Relaxed crystal structures

Y2Fe8Co9 (P6/mmm), relaxed in r2SCAN:
{"group": "P6/mmm", "cell": {"a": 4.901, "c": 12.007}, "sites": [["Y", "2e", 0, 0, 0.3463], ["Fe", "2e", 0, 0, 0.1], ["Fe", "2c", "1/3", "2/3", 0], ["Fe", "4h", "1/3", "2/3", 0.3353], ["Co", "6i", 0.5, 0, 0.1692], ["Co", "3g", 0.5, 0, 0.5]]}
